Relaxed structures from a DFT study of Al on Zn's site next to interstitial O in InGaZnO4 (P2/m); Ga and Zn ordered in rows

They can include metastable forms, forms that only their symmetry keeps from distorting, and reference structures, such as a clean host or a free molecule. Many lattices were held, and may come from another functional. Learned potentials proposed many of the starting structures, and made any amorphous part.

A supercell with the defect (1 Al, 12 Ga, 12 In, 49 O and 11 Zn atoms, charge +1), relaxed in r2SCAN:
85
Lattice="1.6403 4.7527 -8.5799 1.5974 -6.6892 -8.6074 -9.9304 5.6838 -0.0275" pbc="T T T"
O -0.106 -0.079 -16.98
O -1.754 0.817 -15.1
O -6.652 3.873 -14.951
Zn -0.022 -0.051 -14.658
Ga -5.08 3.004 -14.536
O -6.656 5.704 -12.753
O 1.654 -2.879 -12.65
O -3.4 -0.032 -12.737
O -0.051 -0.005 -12.673
O -1.694 2.809 -12.669
O -5.013 2.878 -12.669
In -0.053 -1.932 -11.684
In -5.047 0.922 -11.582
In -1.688 0.929 -11.58
In 1.602 0.939 -11.65
In -6.687 3.79 -11.587
In -3.325 3.78 -11.587
O -0.097 -3.827 -10.644
O -1.725 -1.011 -10.648
O -3.377 1.84 -10.609
O -5.015 4.7 -10.621
O -5.007 -1.009 -10.508
O 1.585 -0.945 -10.499
O -6.68 1.881 -10.492
O -0.024 1.891 -10.507
O -1.658 4.736 -10.517
O -6.698 7.557 -10.546
Zn -0.047 -3.817 -8.667
Zn -1.705 -1.008 -8.67
O -4.969 6.697 -8.707
Al -6.588 7.533 -8.718
Ga -5.056 -1.056 -8.575
Zn -3.351 1.828 -8.633
Ga -6.679 1.87 -8.555
Ga -0.012 1.883 -8.561
Ga -8.307 4.75 -8.581
Zn -4.967 4.711 -8.644
Ga -1.655 4.725 -8.574
Ga -3.318 7.571 -8.619
O -8.224 6.684 -8.47
O -3.414 -1.994 -8.358
O -5.085 0.841 -8.368
O -6.704 3.765 -8.367
O -6.592 9.32 -8.392
O 0.019 -1.876 -8.256
O -8.283 0.936 -8.299
O -1.618 0.922 -8.299
O -3.257 3.783 -8.28
O -0.048 3.757 -8.331
O -6.229 7.204 -6.878
O -5.105 -1.049 -6.474
O -0.118 1.855 -6.452
O -8.354 4.725 -6.454
O -6.695 1.874 -6.438
O -3.297 1.866 -6.355
O -4.877 4.712 -6.38
O -1.682 4.713 -6.422
O 0.003 -3.776 -6.322
O -1.664 -0.975 -6.312
Ga -3.26 3.743 -6.153
Zn -3.372 -1.983 -6.071
Ga -0.032 -1.907 -6.126
Zn -5.012 0.916 -6.054
Ga -1.698 0.903 -6.138
Ga -8.313 0.987 -6.121
Zn -6.643 3.805 -6.032
Zn 0.012 3.789 -6.025
O -7.137 7.888 -5.979
Zn -8.543 6.53 -5.856
Ga -4.775 6.5 -5.944
O 0.006 -1.907 -4.17
O -1.649 0.936 -4.191
O -3.31 3.8 -4.218
O -4.966 0.921 -4.081
O -6.635 3.792 -4.046
O -8.29 6.624 -3.946
In -1.67 -0.968 -3.079
In -3.301 1.883 -3.1
In -6.613 1.871 -3.001
In -0.02 1.909 -2.955
In -8.295 4.719 -2.98
In -4.965 4.728 -3.034
O -0.063 -0.029 -1.99
O -4.892 2.855 -1.979
Zn -9.912 5.673 -0.04

A supercell with the defect (1 Al, 12 Ga, 12 In, 49 O and 11 Zn atoms, charge +1), relaxed in HSE06:
85
Lattice="1.6403 4.7527 -8.5799 1.5974 -6.6892 -8.6074 -9.9304 5.6838 -0.0275" pbc="T T T"
O -0.116 -0.084 -16.989
O -1.759 0.813 -15.093
O -6.645 3.879 -14.937
Zn -0.023 -0.05 -14.65
Ga -5.083 3.013 -14.513
O -3.402 -0.033 -12.742
O -0.048 -0.006 -12.66
O -1.693 2.812 -12.659
O -5.016 2.874 -12.659
O -6.659 5.703 -12.743
O 1.652 -2.876 -12.636
In -0.054 -1.932 -11.682
In -5.045 0.919 -11.577
In -1.686 0.929 -11.585
In 1.603 0.938 -11.643
In -6.688 3.789 -11.582
In -3.325 3.781 -11.588
O -0.094 -3.829 -10.655
O -1.728 -1.008 -10.662
O -3.375 1.839 -10.622
O -5.015 4.7 -10.633
O -6.695 7.556 -10.552
O -5.003 -1.008 -10.517
O 1.588 -0.947 -10.503
O -6.678 1.878 -10.497
O -0.023 1.89 -10.513
O -1.659 4.734 -10.523
Zn -0.045 -3.82 -8.673
Zn -1.702 -1.005 -8.68
Zn -4.971 4.711 -8.652
O -4.964 6.699 -8.709
Al -6.583 7.533 -8.723
Ga -5.058 -1.059 -8.585
Zn -3.348 1.831 -8.641
Ga -6.684 1.861 -8.562
Ga -0.014 1.882 -8.568
Ga -8.308 4.742 -8.587
Ga -1.662 4.723 -8.583
O -8.225 6.677 -8.474
O -3.42 -1.998 -8.364
O -5.091 0.835 -8.375
O -6.711 3.755 -8.374
O -6.586 9.322 -8.417
O 0.023 -1.875 -8.262
O -8.279 0.932 -8.307
O -1.611 0.926 -8.305
O -3.257 3.787 -8.284
O -0.059 3.752 -8.339
O -6.232 7.222 -6.868
O -5.118 -1.051 -6.469
O -6.703 1.867 -6.433
O -0.123 1.853 -6.444
O -8.362 4.723 -6.447
O -4.873 4.717 -6.37
O -1.689 4.711 -6.416
O 0.011 -3.771 -6.314
O -1.656 -0.967 -6.304
O -3.288 1.873 -6.349
Zn -3.375 -1.981 -6.068
Ga -0.031 -1.906 -6.117
Ga -1.695 0.907 -6.127
Ga -8.313 0.987 -6.107
Ga -3.26 3.747 -6.144
Zn -5.011 0.918 -6.049
Zn -6.647 3.8 -6.025
Zn 0.007 3.79 -6.016
O -7.126 7.9 -6.005
Zn -8.538 6.538 -5.852
Ga -4.778 6.502 -5.945
O 0.003 -1.91 -4.161
O -1.654 0.936 -4.183
O -3.31 3.798 -4.211
O -4.965 0.922 -4.071
O -6.637 3.791 -4.034
O -8.286 6.627 -3.94
In -1.67 -0.969 -3.079
In -3.301 1.884 -3.097
In -6.612 1.87 -3.001
In -0.019 1.909 -2.958
In -8.295 4.719 -2.98
In -4.966 4.728 -3.038
O -0.062 -0.028 -2.006
O -4.892 2.858 -1.987
Zn -9.916 5.668 -0.051
Ga -4.961 2.817 -0.049

A supercell with the defect (1 Al, 12 Ga, 12 In, 49 O and 11 Zn atoms, charge +1), relaxed in PBEsol:
85
Lattice="1.6403 4.7527 -8.5799 1.5974 -6.6892 -8.6074 -9.9304 5.6838 -0.0275" pbc="T T T"
O -0.1 -0.079 -16.979
O -5 2.641 -16.987
O -1.745 0.818 -15.099
O -6.66 3.871 -14.953
Zn -0.019 -0.052 -14.656
Ga -5.086 3 -14.545
O -6.655 5.704 -12.751
O 1.651 -2.879 -12.65
O -3.394 -0.034 -12.738
O -0.05 -0.007 -12.675
O -1.694 2.809 -12.673
O -5.017 2.879 -12.673
In -0.053 -1.932 -11.681
In 1.602 0.938 -11.65
In -5.046 0.923 -11.591
In -1.688 0.928 -11.584
In -6.687 3.791 -11.589
In -3.327 3.78 -11.594
O -0.096 -3.827 -10.639
O -1.725 -1.01 -10.644
O -3.378 1.841 -10.612
O -5.015 4.7 -10.62
O -5.009 -1.007 -10.511
O 1.586 -0.945 -10.499
O -6.679 1.881 -10.494
O -0.025 1.891 -10.51
O -1.66 4.735 -10.52
O -6.696 7.558 -10.549
Zn -0.043 -3.817 -8.665
Zn -1.704 -1.006 -8.67
O -4.961 6.69 -8.704
Al -6.587 7.534 -8.716
Ga -5.056 -1.053 -8.576
Zn -3.35 1.829 -8.639
Ga -6.678 1.868 -8.558
Ga -0.017 1.884 -8.564
Ga -8.306 4.748 -8.581
Zn -4.965 4.708 -8.645
Ga -1.658 4.724 -8.578
Ga -3.314 7.57 -8.618
O -8.229 6.683 -8.462
O -3.412 -1.992 -8.352
O -5.08 0.845 -8.363
O -6.701 3.766 -8.361
O 0.017 -1.877 -8.254
O -8.283 0.934 -8.299
O -1.622 0.922 -8.298
O -3.26 3.78 -8.28
O -0.048 3.758 -8.331
O -6.212 7.208 -6.88
O -5.106 -1.047 -6.473
O -0.122 1.862 -6.452
O -8.353 4.73 -6.452
O -6.695 1.875 -6.438
O -3.301 1.864 -6.356
O -4.879 4.706 -6.381
O -1.684 4.714 -6.425
O 0.002 -3.776 -6.325
O -1.668 -0.975 -6.315
Zn -3.376 -1.983 -6.072
Ga -0.032 -1.906 -6.125
Zn -5.015 0.914 -6.053
Ga -1.7 0.903 -6.136
Ga -8.312 0.986 -6.119
Ga -3.259 3.74 -6.148
Zn -6.645 3.804 -6.031
Zn 0.005 3.792 -6.021
O -7.118 7.872 -5.968
Zn -8.55 6.537 -5.858
Ga -4.764 6.493 -5.946
O 0.005 -1.908 -4.169
O -1.649 0.937 -4.188
O -3.308 3.799 -4.214
O -4.966 0.923 -4.083
O -6.635 3.793 -4.049
O -8.293 6.625 -3.95
In -1.671 -0.968 -3.081
In -3.301 1.883 -3.098
In -6.611 1.871 -3.003
In -0.02 1.91 -2.954
In -8.295 4.72 -2.985
In -4.965 4.729 -3.035
O -0.061 -0.03 -1.99
O -4.894 2.856 -1.979
Zn -9.915 5.675 -0.044

A supercell with the defect (1 Al, 12 Ga, 12 In, 49 O and 11 Zn atoms, charge +1), relaxed in RPBE:
85
Lattice="1.6403 4.7527 -8.5799 1.5974 -6.6892 -8.6074 -9.9304 5.6838 -0.0275" pbc="T T T"
O -0.101 -0.079 -16.977
O -4.998 2.624 -16.964
O -1.754 0.819 -15.102
O -6.655 3.873 -14.955
Zn -0.021 -0.05 -14.663
Ga -5.076 2.995 -14.562
O 1.655 -2.88 -12.653
O -3.396 -0.031 -12.733
O -0.056 0 -12.682
O -1.694 2.809 -12.673
O -5.012 2.887 -12.682
O -6.651 5.708 -12.75
In -0.052 -1.929 -11.69
In 1.6 0.941 -11.655
In -5.05 0.93 -11.602
In -1.689 0.929 -11.577
In -6.686 3.795 -11.592
In -3.326 3.782 -11.591
O -0.102 -3.822 -10.639
O -1.723 -1.011 -10.643
O -3.383 1.842 -10.61
O -5.015 4.697 -10.613
O -5.013 -1.004 -10.507
O 1.58 -0.941 -10.503
O -6.679 1.885 -10.497
O -0.024 1.895 -10.511
O -1.656 4.741 -10.523
O -6.707 7.562 -10.537
Zn -0.045 -3.816 -8.665
Zn -1.706 -1.012 -8.67
O -4.973 6.698 -8.72
Al -6.594 7.529 -8.711
Ga -5.056 -1.054 -8.577
Zn -3.356 1.825 -8.637
Ga -6.677 1.874 -8.561
Ga -0.016 1.885 -8.568
Zn -4.963 4.711 -8.635
Ga -1.652 4.724 -8.582
Ga -8.306 4.752 -8.586
Ga -3.318 7.569 -8.618
O -8.227 6.688 -8.463
O -3.411 -1.992 -8.36
O -5.084 0.844 -8.368
O -6.7 3.77 -8.371
O 0.019 -1.875 -8.26
O -8.281 0.937 -8.308
O -1.622 0.92 -8.308
O -3.253 3.778 -8.289
O -0.044 3.76 -8.335
O -6.235 7.167 -6.873
O -5.093 -1.045 -6.472
O -0.123 1.864 -6.456
O -8.346 4.722 -6.454
O -6.692 1.88 -6.434
O -3.302 1.86 -6.35
O -4.875 4.701 -6.384
O -1.679 4.713 -6.416
O 0.003 -3.777 -6.322
O -1.668 -0.979 -6.311
Zn -3.374 -1.986 -6.069
Ga -0.029 -1.907 -6.127
Zn -5.017 0.913 -6.051
Ga -1.699 0.901 -6.139
Ga -8.308 0.99 -6.116
Ga -3.253 3.736 -6.15
Zn -6.64 3.81 -6.025
Zn 0.015 3.791 -6.022
Zn -8.56 6.526 -5.858
Ga -4.764 6.489 -5.938
O -7.111 7.863 -5.937
O 0.011 -1.904 -4.173
O -1.639 0.941 -4.193
O -3.313 3.804 -4.217
O -4.97 0.926 -4.083
O -6.636 3.793 -4.044
O -8.297 6.622 -3.948
In -1.669 -0.966 -3.086
In -3.3 1.885 -3.109
In -6.613 1.874 -2.99
In -8.296 4.72 -2.979
In -4.967 4.73 -3.03
In -0.021 1.911 -2.946
O -0.064 -0.032 -1.981
O -4.888 2.855 -1.977
Zn -9.907 5.675 -0.036
